Relaxed point defects in ZnBeSi2N4 (P21)

Each is one defect in a periodic cell, named by the atoms that it adds and removes. Nearby atoms may have rearranged, and its site needn't be the most stable one. Unless it was free, the lattice is the bulk crystal's, which may come from another functional.

Si in place of one N atom (Be16N63Si33Zn16, charge +3), loosely relaxed in r2SCAN:
128
Lattice="6.0141 9.6824 -0.0026 -6.0141 9.6824 0.0026 5.974 0 10.2421" pbc="T T T"
Zn -2.267 4.889 0.403
Si 0.714 4.908 0.369
Zn -2.23 9.671 0.426
Si 0.716 9.684 0.408
Zn 3.808 9.676 0.41
N -2.15 11.685 0.449
Zn -2.212 14.516 0.378
Si 0.715 14.49 0.393
N 0.599 6.625 0.463
N 3.915 6.823 0.491
N -2.11 6.868 0.489
N 0.579 11.423 0.452
N 4.042 11.688 0.483
N 0.596 16.222 0.461
Si -5.319 9.499 0.567
Si 0.644 1.875 1.593
N 0.844 4.305 2.033
N 0.777 13.876 2.041
Be 0.749 7.27 2.062
N 0.795 9.065 2.053
Si -2.227 12.073 2.115
Be 0.73 12.069 2.051
Si 3.78 12.11 2.124
Be 0.738 16.784 2.126
Si -2.246 7.25 2.158
Si 3.828 7.258 2.15
N 0.8 18.504 2.183
N 3.758 4.132 2.306
N -2.288 8.982 2.35
N 3.757 8.994 2.339
N 3.701 13.839 2.32
N 2.178 1.663 2.628
N 2.306 6.626 2.746
N 2.308 11.405 2.709
Si 2.345 4.931 2.833
N 2.288 16.216 2.762
Si 2.225 9.658 2.912
N 5.299 11.502 2.948
Si 2.177 14.491 2.917
Be -1.003 4.97 3.008
N -0.834 6.648 3.045
N 5.2 6.594 3.047
Si -3.805 9.542 2.954
Be 5.284 9.458 3.03
Be -0.75 9.639 3.012
N -0.852 11.458 3.026
Be -0.73 14.466 2.998
Be 0.661 3.743 3.505
N 1.976 4.328 4.451
N -0.605 8.994 4.63
N 2.088 9.263 4.586
N 8.121 9.26 4.629
Zn 2.186 12.08 4.631
N -0.621 13.824 4.615
N 5.436 13.782 4.56
N 2.078 14.073 4.584
Zn 2.249 2.272 4.685
Si 5.267 7.212 4.691
Si -0.741 7.269 4.686
Zn 2.211 7.277 4.671
N 5.396 8.962 4.658
Si 5.254 12.006 4.707
Si -0.735 12.086 4.666
Zn 2.21 16.909 4.677
Zn 3.758 4.792 5.529
Si 0.702 9.675 5.535
Si 0.69 14.505 5.526
N 3.906 1.983 5.622
Si 0.694 4.86 5.57
N 0.581 6.567 5.569
N 6.588 6.561 5.582
N 3.868 6.791 5.619
Zn -2.213 9.649 5.59
Zn 3.753 9.622 5.575
Si 6.715 9.63 5.555
N 0.575 11.414 5.567
N 6.587 11.387 5.568
N 3.869 11.646 5.591
Zn 3.729 14.516 5.557
N 3.905 16.5 5.622
N 6.776 4.218 7.163
Be 0.712 7.229 7.22
Be 6.728 7.226 7.206
N 6.786 9.047 7.188
N 0.76 9.053 7.181
Be 0.719 12.077 7.18
Be 6.736 12.05 7.211
N 6.791 13.877 7.15
Si 3.783 2.408 7.299
Si 3.753 7.24 7.295
Si 3.761 12.075 7.282
Si 3.777 16.925 7.3
N 3.696 4.154 7.438
N 3.699 13.821 7.441
N 3.678 8.984 7.485
N 9.736 8.987 7.484
N 2.24 6.562 7.878
N 8.273 6.575 7.863
N 2.241 11.413 7.87
N 8.283 11.407 7.861
Si 2.19 4.819 8.045
Si 8.213 9.661 8.048
Si 2.18 14.52 8.022
Be 5.234 4.876 8.089
N 5.188 6.663 8.148
Be 5.232 9.643 8.134
Si 2.162 9.665 8.07
N 5.189 11.472 8.13
Be 5.223 14.488 8.129
N 5.238 1.822 8.174
Be -0.75 9.639 8.163
N 5.198 16.301 8.154
N 5.346 4.299 9.717
N 8.067 4.441 9.702
N 8.088 9.279 9.726
Zn 2.115 12.13 9.733
N 5.379 13.824 9.725
N 8.077 14.059 9.704
Si 5.313 2.585 9.751
Zn 2.171 7.252 9.783
Si 5.254 7.285 9.791
Zn 8.217 7.274 9.772
N 5.377 9.017 9.75
N 2.027 9.301 9.765
Si 5.247 12.089 9.772
Zn 8.219 12.062 9.776
Si 5.263 16.905 9.799
N 5.389 18.647 9.778

Si in place of one N atom (Be16N63Si33Zn16, charge +5), loosely relaxed in r2SCAN:
128
Lattice="6.0141 9.6824 -0.0026 -6.0141 9.6824 0.0026 5.974 0 10.2421" pbc="T T T"
Zn -2.242 4.861 0.43
Si 0.737 4.85 0.359
Si -5.272 9.386 0.395
Zn -2.18 9.656 0.422
Si 0.721 9.664 0.403
Zn 3.772 9.656 0.419
Zn -2.206 14.51 0.366
Si 0.717 14.5 0.39
N 0.595 16.258 0.446
N 0.593 6.552 0.479
N -2.103 6.842 0.494
N 3.905 6.822 0.477
N 0.59 11.407 0.457
N -2.109 11.662 0.474
N 3.974 11.663 0.51
Si 0.768 2.22 1.897
N 0.956 4.073 1.992
N 0.793 9.034 2.047
N 0.76 13.889 2.036
Be 0.753 7.239 2.058
Si 3.822 7.261 2.137
N 6.784 9.107 2.065
Si -2.149 12.074 2.132
Be 0.738 12.059 2.058
Si 3.746 12.111 2.149
Be 0.699 16.785 2.095
Si -2.263 7.258 2.154
N 3.832 4.129 2.306
N -2.291 8.989 2.331
N 3.742 8.995 2.332
N 3.659 13.842 2.345
N 2.266 1.706 2.703
N 2.307 6.574 2.723
N 2.293 11.399 2.733
N 2.24 16.255 2.741
Si 2.436 4.889 2.848
Si -3.774 9.607 2.942
Si 2.209 9.651 2.914
Si 2.129 14.512 2.918
N 5.223 6.633 3.02
Be 5.249 9.538 3.011
Be -0.733 9.632 3.01
N -0.803 11.448 3.036
N 5.302 11.539 2.967
Be -0.697 14.472 2.995
N -0.877 6.625 3.068
Be 4.767 14.695 3.202
Be 0.627 3.987 3.578
N 1.957 4.37 4.46
N -0.616 8.998 4.624
N 5.399 8.986 4.621
N 2.081 9.25 4.582
N 8.104 9.268 4.593
Zn 2.179 12.092 4.642
N -0.622 13.829 4.615
N 5.404 13.827 4.591
N 2.064 14.092 4.584
Zn 2.244 2.327 4.725
Si 5.274 7.235 4.677
Si -0.757 7.281 4.699
Zn 2.207 7.268 4.659
Si 5.255 12.031 4.727
Si -0.721 12.088 4.674
Zn 2.197 16.928 4.675
Zn 3.754 9.627 5.55
Si 6.71 9.644 5.54
Si 0.697 9.673 5.524
Si 0.68 14.516 5.534
N 3.908 1.986 5.615
Zn 3.785 4.809 5.558
Si 0.685 4.899 5.619
N 0.571 6.593 5.578
N 6.582 6.571 5.58
N 3.874 6.797 5.598
Zn -2.231 9.653 5.571
N 0.577 11.411 5.579
N 6.589 11.404 5.57
N 3.866 11.655 5.59
Zn 3.683 14.526 5.605
N 3.885 16.502 5.621
N 6.769 4.204 7.168
Be 0.713 7.24 7.215
Be 6.728 7.218 7.201
N 0.759 9.049 7.172
N 6.782 9.043 7.17
Be 6.73 12.046 7.216
Be 0.729 12.072 7.174
N 6.793 13.88 7.167
Si 3.76 2.397 7.284
Si 3.768 7.228 7.28
Si 3.774 12.069 7.28
Si 3.76 16.92 7.295
N 3.703 4.14 7.452
N 3.699 8.972 7.458
N 9.723 8.98 7.464
N 3.701 13.811 7.453
N 2.247 6.558 7.86
N 8.265 6.552 7.872
N 2.248 11.401 7.861
N 8.273 11.401 7.861
Si 2.186 9.654 8.007
Si 8.204 9.652 8.037
Si 2.178 14.497 8.024
Si 2.199 4.816 8.054
Be 5.251 4.829 8.08
Be -0.767 9.622 8.104
Be 5.248 9.625 8.12
N 5.196 11.462 8.134
Be 5.224 14.482 8.133
N 5.191 16.3 8.143
N 5.217 1.78 8.161
N 5.188 6.621 8.155
Si 5.164 2.49 9.72
N 8.076 4.363 9.702
N 5.394 8.981 9.739
N 2.081 9.299 9.716
N 8.084 9.255 9.712
Zn 2.224 12.065 9.721
N 5.389 13.825 9.724
N 8.09 14.075 9.718
N 5.366 18.662 9.737
N 5.378 4.175 9.761
Zn 2.208 7.195 9.755
Si 5.26 7.25 9.791
Zn 8.194 7.258 9.767
Si 5.271 12.083 9.771
Zn 8.186 12.071 9.762
Si 5.239 16.891 9.774

Si in place of one N atom (Be16N63Si33Zn16, charge +7), loosely relaxed in r2SCAN:
128
Lattice="6.0141 9.6824 -0.0026 -6.0141 9.6824 0.0026 5.974 0 10.2421" pbc="T T T"
Zn -2.28 9.306 0.179
Si 0.705 9.578 0.279
Zn -2.232 4.844 0.416
Si 0.718 4.806 0.399
N 0.603 6.551 0.442
Si -5.325 9.704 0.415
Zn 3.817 9.7 0.444
Zn -2.244 14.545 0.414
N 0.573 1.762 0.485
N 3.902 6.842 0.519
N -2.104 6.893 0.47
N 3.904 11.697 0.513
Si 0.725 14.573 0.45
N 0.582 16.286 0.484
N 0.002 11.225 0.693
Be 0.761 6.903 2.043
N 0.844 18.774 2.038
Be 0.656 2.427 2.079
N 0.762 4.271 2.076
Si -2.222 7.223 2.128
N 0.651 9.225 2.08
Si -0.749 10.331 2.12
N 0.808 13.974 2.084
Be 0.726 16.964 2.091
Si 3.784 7.283 2.184
N -2.13 9.185 2.243
Si 3.788 12.144 2.17
Be 0.834 12.312 2.183
N 3.688 9.032 2.336
N 3.742 13.893 2.342
N 3.701 4.307 2.362
Si -2.384 12.379 2.64
N 2.254 1.787 2.695
N 2.229 11.489 2.713
N 2.237 6.632 2.766
N 2.311 16.341 2.759
Si -3.815 9.724 2.918
Be -0.734 4.668 3.02
Si 2.145 4.918 2.972
N 5.214 6.691 3.042
Be 5.244 9.696 3.032
Si 2.259 9.763 2.967
N 5.199 11.517 3.032
Si 2.249 14.584 2.957
N -0.763 6.834 3.067
N -0.868 11.689 3.102
Be -0.708 14.618 3.065
Be -0.402 8.458 3.179
N 2.094 4.427 4.609
N 5.416 9.035 4.611
N 2.074 9.296 4.585
N 8.149 9.313 4.558
N 5.405 13.855 4.634
N 2.086 14.141 4.599
Zn 2.2 7.294 4.705
Si 5.281 7.299 4.69
N -0.584 8.913 4.701
Si 5.266 12.113 4.686
Zn 2.209 12.153 4.69
N -0.609 13.886 4.66
Zn 2.206 16.981 4.695
Zn 2.183 2.456 4.796
Si -0.757 7.179 4.883
Si -0.708 12.184 4.852
Si 6.729 9.687 5.51
N 3.892 1.99 5.635
Si 0.701 4.819 5.561
Zn 3.771 4.894 5.585
N 0.602 6.544 5.639
N 6.596 6.619 5.582
N 3.887 6.869 5.606
Zn -2.217 9.667 5.569
Si 0.711 9.681 5.561
Zn 3.786 9.677 5.552
N 0.595 11.422 5.598
N 6.583 11.431 5.582
N 3.885 11.684 5.61
Zn 3.762 14.489 5.573
Si 0.716 14.572 5.558
N 3.842 16.482 5.678
Be 6.814 12.109 7.134
N 6.79 4.222 7.181
Be 0.722 7.228 7.244
Be 6.736 7.231 7.192
N 0.76 9.055 7.178
N 6.788 9.067 7.153
Be 0.712 12.098 7.212
N 6.773 13.875 7.191
Si 3.782 2.42 7.308
Si 3.763 7.24 7.277
Si 3.743 12.112 7.26
Si 3.748 16.925 7.343
N 3.691 4.149 7.48
N 3.701 8.986 7.461
N 9.717 8.994 7.469
N 3.714 13.836 7.49
N 2.252 6.567 7.88
N 8.248 6.576 7.915
N 2.263 11.41 7.86
N 8.255 11.423 7.866
Si 2.181 4.834 8.039
Be 5.25 9.589 8.039
Si 2.181 9.663 7.996
Si 8.207 9.67 8.005
Si 2.191 14.515 8.05
Be 5.243 4.803 8.109
N 5.187 6.599 8.118
Be -0.781 9.652 8.143
Be 5.221 14.536 8.095
N 5.191 1.802 8.168
N 5.148 11.42 8.154
N 5.183 16.316 8.187
Zn 1.994 12.109 9.645
Si 5.429 12.181 9.597
N 8.099 4.364 9.737
Zn 2.121 7.235 9.743
Si 5.279 7.166 9.731
N 5.404 8.91 9.662
N 2.01 9.298 9.68
N 8.1 9.337 9.721
Zn 8.365 12.166 9.682
N 8.041 14.091 9.732
Si 5.239 2.432 9.798
N 5.373 4.168 9.751
Zn 8.225 7.254 9.79
N 5.377 13.826 9.792
Si 5.244 16.958 9.815
N 5.37 18.693 9.762

Si in place of one N atom (Be16N63Si33Zn16, charge -1), loosely relaxed in r2SCAN:
128
Lattice="6.0141 9.6824 -0.0026 -6.0141 9.6824 0.0026 5.974 0 10.2421" pbc="T T T"
Si 0.72 4.843 0.429
Si -5.285 9.677 0.431
Si 0.747 9.668 0.41
N 0.637 11.411 0.386
N -2.167 11.723 0.392
Zn -2.213 14.534 0.421
Si 0.738 14.543 0.418
N 0.594 1.734 0.478
Zn -2.216 4.818 0.453
N 0.6 6.574 0.471
N -2.092 6.81 0.516
N 3.924 6.85 0.519
Zn -2.198 9.716 0.488
Zn 3.797 9.673 0.454
N 3.931 11.685 0.517
N 0.603 16.276 0.472
N 0.886 8.951 2.006
Be 0.971 12.172 1.962
N 0.858 13.934 2.03
Be 0.713 2.377 2.104
N 0.771 4.233 2.072
Be 0.805 7.223 2.064
N 6.8 9.045 2.064
Si -2.348 12.155 2.082
Be 0.74 16.903 2.103
Si -2.244 7.198 2.189
Si 3.804 7.244 2.196
Si 3.849 12.087 2.191
N 3.668 4.219 2.312
N -2.332 8.908 2.347
N 3.756 8.986 2.371
N 3.75 13.831 2.373
N 2.186 1.736 2.724
N 2.372 11.402 2.737
N 2.278 6.589 2.783
N 2.268 16.234 2.784
Si 2.189 4.853 2.939
Si -3.803 9.669 2.928
Si 2.226 9.666 2.921
Si -0.598 11.332 2.946
Si 2.224 14.503 2.947
Be -0.745 4.808 3.034
Be -0.744 9.307 3.041
Be 5.281 9.643 3.025
N -0.816 6.618 3.076
N 5.219 6.632 3.067
N 5.253 11.48 3.056
Be -0.778 14.443 3.055
N 2.089 4.412 4.606
N 2.072 9.287 4.604
N 8.117 9.274 4.604
N 2.069 14.086 4.615
Zn 2.251 2.402 4.653
N 5.378 4.235 4.73
Si -0.735 7.19 4.74
Zn 2.195 7.278 4.689
Si 5.289 7.265 4.703
N -0.598 8.896 4.713
N 5.417 9.007 4.651
Zn 2.142 12.068 4.656
Si 5.291 12.094 4.7
N 5.412 13.832 4.654
Zn 2.229 16.95 4.681
Si -0.742 12.167 4.878
Zn -2.207 9.719 5.536
Si 6.73 9.689 5.546
Si 0.714 4.812 5.558
Zn 3.739 4.864 5.601
N 0.592 6.541 5.622
N 6.61 6.608 5.611
N 3.894 6.866 5.641
Si 0.687 9.685 5.567
Zn 3.768 9.681 5.559
N 6.605 11.425 5.599
N 3.886 11.687 5.618
Zn 3.761 14.471 5.568
Si 0.708 14.551 5.575
N 3.858 2.026 5.741
N 0.588 11.422 5.745
N 3.885 16.468 5.655
N 6.792 4.237 7.211
Be 0.731 7.23 7.227
Be 6.747 7.249 7.222
N 0.783 9.042 7.208
N 6.797 9.065 7.187
Be 6.738 12.063 7.225
N 6.798 13.891 7.198
Si 3.778 7.262 7.313
Be 0.743 12.069 7.275
Si 3.772 12.085 7.297
Si 3.775 16.931 7.31
Si 3.755 2.421 7.377
N 3.711 4.17 7.518
N 3.715 9.003 7.485
N 9.73 8.993 7.464
N 3.706 13.83 7.492
N 2.264 6.581 7.892
N 8.277 6.581 7.893
N 2.269 11.405 7.887
N 8.262 11.412 7.91
Si 2.195 4.839 8.069
Si 2.198 9.667 8.071
Si 8.22 9.669 8.054
N 5.201 11.484 8.15
Si 2.196 14.522 8.069
N 5.188 1.798 8.21
Be 5.25 4.821 8.162
N 5.197 6.649 8.182
Be -0.769 9.652 8.155
Be 5.246 9.663 8.152
Be 5.245 14.493 8.154
N 5.194 16.322 8.184
N 8.076 4.435 9.732
N 8.106 9.244 9.715
N 2.081 9.26 9.745
Zn 2.139 12.116 9.75
N 8.092 14.111 9.73
Si 5.267 2.418 9.829
N 5.391 4.155 9.774
Zn 2.204 7.264 9.808
Si 5.261 7.261 9.827
Zn 8.212 7.255 9.804
N 5.388 9 9.773
Si 5.26 12.107 9.796
Zn 8.23 12.109 9.789
N 5.402 13.853 9.765
Si 5.264 16.952 9.821
N 5.39 18.687 9.767

Si in place of one N atom (Be16N63Si33Zn16, charge -3), loosely relaxed in r2SCAN:
128
Lattice="6.0141 9.6824 -0.0026 -6.0141 9.6824 0.0026 5.974 0 10.2421" pbc="T T T"
Si 0.707 4.855 0.428
Zn -2.237 9.503 0.441
Si -5.301 9.659 0.418
Si 0.731 9.678 0.394
Zn 3.778 9.672 0.443
N 0.701 11.412 0.42
Zn -2.221 14.319 0.428
Si 0.745 14.537 0.418
N 0.529 1.704 0.49
Zn -2.21 4.835 0.465
N 0.581 6.585 0.484
N -2.097 6.842 0.521
N 3.906 6.807 0.506
N 3.901 11.68 0.525
N 0.589 16.268 0.479
Si -2.274 11.663 0.66
N 0.82 9.027 2.02
N 0.802 13.9 2.043
Be 0.747 2.36 2.111
N 0.787 4.247 2.068
Be 0.747 7.268 2.077
N 6.787 9.027 2.052
Be 0.754 11.997 2.101
Be 0.729 16.921 2.089
Si -2.235 7.24 2.212
Si 3.777 7.246 2.169
Si 3.801 12.087 2.195
N 3.721 4.391 2.393
N -2.314 8.94 2.432
N 3.723 8.995 2.354
N 3.733 13.834 2.364
Si -2.225 12.248 2.721
N 2.231 6.654 2.775
N 2.326 11.412 2.761
N 2.264 16.23 2.758
N 2.077 1.697 2.874
Si 2.197 4.914 2.941
Si -3.834 9.679 2.949
Si 2.2 9.685 2.924
Si 2.197 14.492 2.926
Be -0.744 4.814 3.026
Be -0.671 9.669 3.017
Be 5.257 9.654 3.014
N -0.807 6.623 3.062
N 5.219 6.691 3.053
N -0.4 11.303 3.091
N 5.201 11.483 3.058
Be -0.795 14.576 3.054
N 2.07 4.478 4.611
N 8.083 9.217 4.618
N 2.063 9.296 4.604
Si -0.903 12.114 4.564
N 5.406 13.845 4.644
N -0.609 13.89 4.646
N 2.082 14.101 4.602
Zn 2.292 2.457 4.727
Si -0.74 7.262 4.695
Zn 2.192 7.3 4.689
Si 5.279 7.283 4.693
N -0.612 8.978 4.653
N 5.394 9.021 4.65
Zn 2.128 12.076 4.676
Si 5.287 12.101 4.692
Zn 2.208 16.927 4.667
Zn 3.774 4.829 5.547
Si 0.699 4.854 5.545
Zn -2.253 9.663 5.547
Si 0.662 9.745 5.534
Si 6.719 9.696 5.538
Si 0.691 14.523 5.534
N 0.564 6.59 5.604
N 6.585 6.592 5.593
N 3.891 6.857 5.624
Zn 3.754 9.704 5.557
N 6.596 11.427 5.59
N 0.502 11.464 5.628
N 3.882 11.706 5.616
Zn 3.763 14.5 5.556
N 3.893 16.506 5.627
N 3.905 1.914 5.755
N 6.773 4.233 7.174
Be 6.744 7.248 7.193
Be 0.709 7.254 7.203
N 0.753 9.062 7.168
N 6.787 9.06 7.176
Be 0.698 12.068 7.173
Be 6.734 12.059 7.187
N 6.799 13.907 7.169
Si 3.779 2.381 7.349
Si 3.77 7.253 7.295
Si 3.775 12.09 7.302
Si 3.771 16.938 7.292
N 3.713 4.14 7.48
N 3.7 8.995 7.469
N 9.72 8.986 7.473
N 3.695 13.841 7.475
N 8.267 6.592 7.847
N 2.236 11.396 7.817
N 2.257 6.568 7.859
N 8.263 11.407 7.908
Si 2.203 4.826 8.043
Si 2.17 9.66 8.046
Si 2.175 14.537 8.03
Be 5.239 4.797 8.142
Be 5.252 9.662 8.134
Si 8.208 9.663 8.054
N 5.266 11.492 8.072
Be 5.256 14.523 8.131
N 5.189 1.789 8.223
N 5.18 6.622 8.166
Be -0.777 9.645 8.154
N 5.188 16.332 8.162
N 8.018 4.516 9.677
N 5.425 8.957 9.716
N 2.003 9.166 9.68
N 8.093 9.223 9.709
Si 5.377 12.13 9.725
Zn 2.006 12.17 9.67
N 5.479 13.901 9.68
N 8.118 14.131 9.721
Si 5.239 2.408 9.844
N 5.372 4.151 9.775
Zn 2.178 7.209 9.785
Si 5.265 7.248 9.806
Zn 8.207 7.222 9.794
Zn 8.243 12.127 9.79
Si 5.238 16.929 9.821
N 5.357 18.668 9.765

Si in place of one N atom (Be16N63Si33Zn16, charge +2, atomic moments summing to 0.6 μB), loosely relaxed in r2SCAN:
128
Lattice="6.0141 9.6824 -0.0026 -6.0141 9.6824 0.0026 5.974 0 10.2421" pbc="T T T"
N -2.238 11.721 0.347
Zn -2.236 4.832 0.437
Si 0.699 4.852 0.418
Si 0.708 9.644 0.426
Si -5.309 9.683 0.424
Zn -2.254 9.697 0.43
Zn 3.793 9.677 0.448
Si 0.716 14.545 0.405
Zn -2.243 14.571 0.403
N 0.557 1.741 0.477
N 0.584 6.591 0.475
N -2.118 6.828 0.507
N 3.903 6.868 0.512
N 3.888 11.693 0.517
N 0.585 16.267 0.482
N 0.5 11.419 0.597
Be 1.23 12.264 1.847
Si -2.481 12.165 1.981
N 0.847 13.884 2.044
Be 0.674 2.389 2.096
N 0.76 4.244 2.069
Be 0.799 7.181 2.064
N 0.844 8.996 2.055
N 6.792 9.047 2.058
Be 0.72 16.913 2.096
Si -2.276 7.218 2.164
Si 3.793 7.252 2.187
Si 3.856 12.108 2.191
N 3.668 4.185 2.311
N -2.312 8.966 2.346
N 3.745 8.996 2.363
N 3.742 13.85 2.368
N 2.172 1.733 2.729
N 2.27 6.589 2.772
Si -0.676 11.222 2.812
N 2.334 11.418 2.755
N 2.252 16.252 2.773
Si 2.176 4.855 2.942
Si -3.834 9.666 2.933
Si 2.252 9.661 2.949
Be -0.739 4.809 3.027
Be -0.669 8.954 2.997
Be 5.275 9.648 3.029
Si 2.233 14.524 2.964
N 5.202 6.625 3.059
N -0.815 6.724 3.064
N 5.234 11.488 3.059
Be -0.813 14.499 3.053
N 2.086 4.418 4.605
N 5.411 9.007 4.64
N 2.089 9.284 4.612
N 8.108 9.277 4.601
N 5.407 13.855 4.642
N 2.086 14.1 4.619
Zn 2.225 2.418 4.66
Zn 2.207 7.267 4.691
Si 5.28 7.269 4.701
N -0.596 8.966 4.682
Zn 2.222 12.098 4.7
Si 5.297 12.111 4.703
N -0.609 13.885 4.676
Zn 2.21 16.957 4.689
Si -0.742 7.22 4.762
Si -0.652 12.176 4.885
Si 6.717 9.691 5.545
N 3.906 2 5.641
Si 0.707 4.831 5.556
Zn 3.749 4.859 5.579
N 0.587 6.568 5.615
N 6.597 6.605 5.604
N 3.892 6.853 5.637
Zn -2.24 9.675 5.568
Si 0.718 9.682 5.577
Zn 3.787 9.678 5.578
N 6.608 11.432 5.595
N 3.912 11.686 5.635
Zn 3.773 14.502 5.583
Si 0.719 14.561 5.567
N 0.634 11.425 5.706
N 3.879 16.507 5.654
N 6.783 4.235 7.194
Be 0.722 7.23 7.235
Be 6.73 7.249 7.222
N 0.77 9.047 7.201
N 6.779 9.071 7.188
Be 6.728 12.081 7.21
N 6.779 13.9 7.191
Si 3.768 2.417 7.323
Si 3.768 7.256 7.311
Be 0.751 12.083 7.268
Si 3.776 12.095 7.307
Si 3.763 16.938 7.321
N 3.701 4.156 7.481
N 3.707 8.999 7.488
N 9.713 9.002 7.477
N 3.7 13.839 7.494
N 2.255 6.573 7.892
N 8.262 6.593 7.894
N 2.267 11.406 7.871
N 8.262 11.422 7.883
Si 8.198 9.674 8.049
Si 2.185 4.833 8.054
Be 5.238 4.823 8.149
Si 2.19 9.668 8.063
Be 5.239 9.657 8.144
Si 2.184 14.533 8.063
Be 5.235 14.506 8.142
N 5.181 1.802 8.184
N 5.188 6.649 8.179
Be -0.78 9.656 8.154
N 5.215 11.487 8.176
N 5.186 16.326 8.182
N 8.056 4.446 9.727
N 2.049 9.259 9.733
N 8.067 9.303 9.734
Zn 2.06 12.136 9.7
N 8.068 14.087 9.725
Si 5.236 2.427 9.815
N 5.367 4.164 9.765
Zn 2.172 7.264 9.794
Si 5.242 7.26 9.816
Zn 8.192 7.271 9.798
N 5.364 9.008 9.783
Si 5.192 12.137 9.794
Zn 8.209 12.095 9.751
N 5.375 13.857 9.775
Si 5.252 16.956 9.817
N 5.371 18.691 9.763

Si in place of one N atom (Be16N63Si33Zn16, charge +4, atomic moments summing to 0.5 μB), loosely relaxed in r2SCAN:
128
Lattice="6.0141 9.6824 -0.0026 -6.0141 9.6824 0.0026 5.974 0 10.2421" pbc="T T T"
Si 0.72 4.859 0.347
Zn -2.262 4.88 0.42
Zn -2.197 9.656 0.427
Si 0.722 9.67 0.407
Zn 3.793 9.672 0.419
Zn -2.205 14.516 0.363
Si 0.713 14.503 0.389
N 0.594 6.569 0.479
N 3.915 6.826 0.479
N -2.11 6.857 0.494
Si -5.286 9.529 0.506
N 0.586 11.411 0.453
N -2.129 11.668 0.458
N 4.012 11.686 0.487
N 0.598 16.245 0.458
Si 0.74 2.104 1.769
N 0.944 4.06 1.961
N 0.763 13.882 2.035
Be 0.758 7.242 2.056
Si 3.824 7.251 2.14
N 0.797 9.038 2.051
Si -2.172 12.059 2.123
Be 0.738 12.06 2.053
Si 3.766 12.106 2.129
Be 0.72 16.822 2.106
N 0.792 18.627 2.139
Si -2.257 7.251 2.158
N 3.821 4.117 2.3
N -2.282 8.979 2.348
N 3.747 8.986 2.339
N 3.665 13.836 2.336
N 2.245 1.672 2.676
N 2.302 6.564 2.718
N 2.303 11.396 2.716
Si 2.41 4.871 2.824
N 2.26 16.237 2.754
Si 2.218 9.65 2.914
Si 2.138 14.504 2.915
N 5.21 6.613 3.035
Be 5.271 9.497 3.023
Si -3.781 9.567 2.959
Be -0.736 9.629 3.015
N -0.812 11.445 3.03
N 5.301 11.516 2.956
Be -0.706 14.468 2.992
N -0.866 6.62 3.067
Be -1.22 5 3.18
Be 0.624 3.9 3.537
N 1.949 4.343 4.439
Zn 2.207 7.262 4.649
N -0.609 8.994 4.631
N 5.397 8.975 4.644
N 2.084 9.249 4.584
N 8.116 9.259 4.622
Zn 2.182 12.085 4.631
N -0.625 13.826 4.613
N 5.407 13.81 4.572
N 2.064 14.082 4.582
Zn 2.241 2.293 4.691
Si 5.268 7.225 4.684
Si -0.751 7.276 4.699
Si 5.256 12.013 4.712
Si -0.728 12.085 4.668
Zn 2.202 16.917 4.68
Zn 3.768 4.804 5.539
Si 0.702 9.673 5.532
Si 0.679 14.511 5.53
N 3.901 1.988 5.61
Si 0.687 4.882 5.594
N 0.577 6.58 5.575
N 6.581 6.566 5.582
N 3.866 6.796 5.607
Zn 3.751 9.624 5.565
Si 6.714 9.636 5.551
Zn -2.22 9.655 5.586
N 0.577 11.411 5.569
N 6.588 11.396 5.568
N 3.868 11.652 5.586
Zn 3.688 14.524 5.59
N 3.894 16.501 5.629
N 6.77 4.213 7.163
Be 0.714 7.239 7.222
Be 6.726 7.223 7.204
N 6.784 9.046 7.184
N 0.761 9.053 7.18
Be 6.733 12.049 7.212
Be 0.721 12.075 7.172
N 6.791 13.882 7.156
Si 3.765 2.405 7.283
Si 3.757 7.236 7.289
Si 3.77 12.072 7.276
Si 3.77 16.928 7.305
N 3.693 4.15 7.436
N 3.702 13.818 7.444
N 3.687 8.979 7.476
N 9.732 8.987 7.481
N 2.242 6.566 7.877
N 8.268 6.565 7.87
N 2.246 11.41 7.855
N 8.275 11.406 7.859
Si 2.174 9.665 8.044
Si 8.209 9.658 8.046
Si 2.178 14.51 8.016
N 5.22 1.807 8.149
Si 2.193 4.824 8.051
Be 5.235 4.858 8.08
Be -0.757 9.641 8.142
Be 5.241 9.63 8.128
N 5.194 11.467 8.131
Be 5.224 14.493 8.134
N 5.187 6.644 8.15
N 5.198 16.314 8.156
Si 5.246 2.542 9.718
N 5.344 4.251 9.724
N 8.074 4.4 9.692
N 5.392 8.991 9.747
N 2.055 9.32 9.75
N 8.09 9.264 9.722
Zn 2.179 12.099 9.709
N 5.385 13.824 9.721
N 8.08 14.069 9.71
Zn 2.181 7.248 9.778
Si 5.255 7.259 9.794
Zn 8.204 7.262 9.775
Si 5.261 12.085 9.77
Zn 8.204 12.069 9.768
Si 5.264 16.923 9.795
N 5.394 18.684 9.777
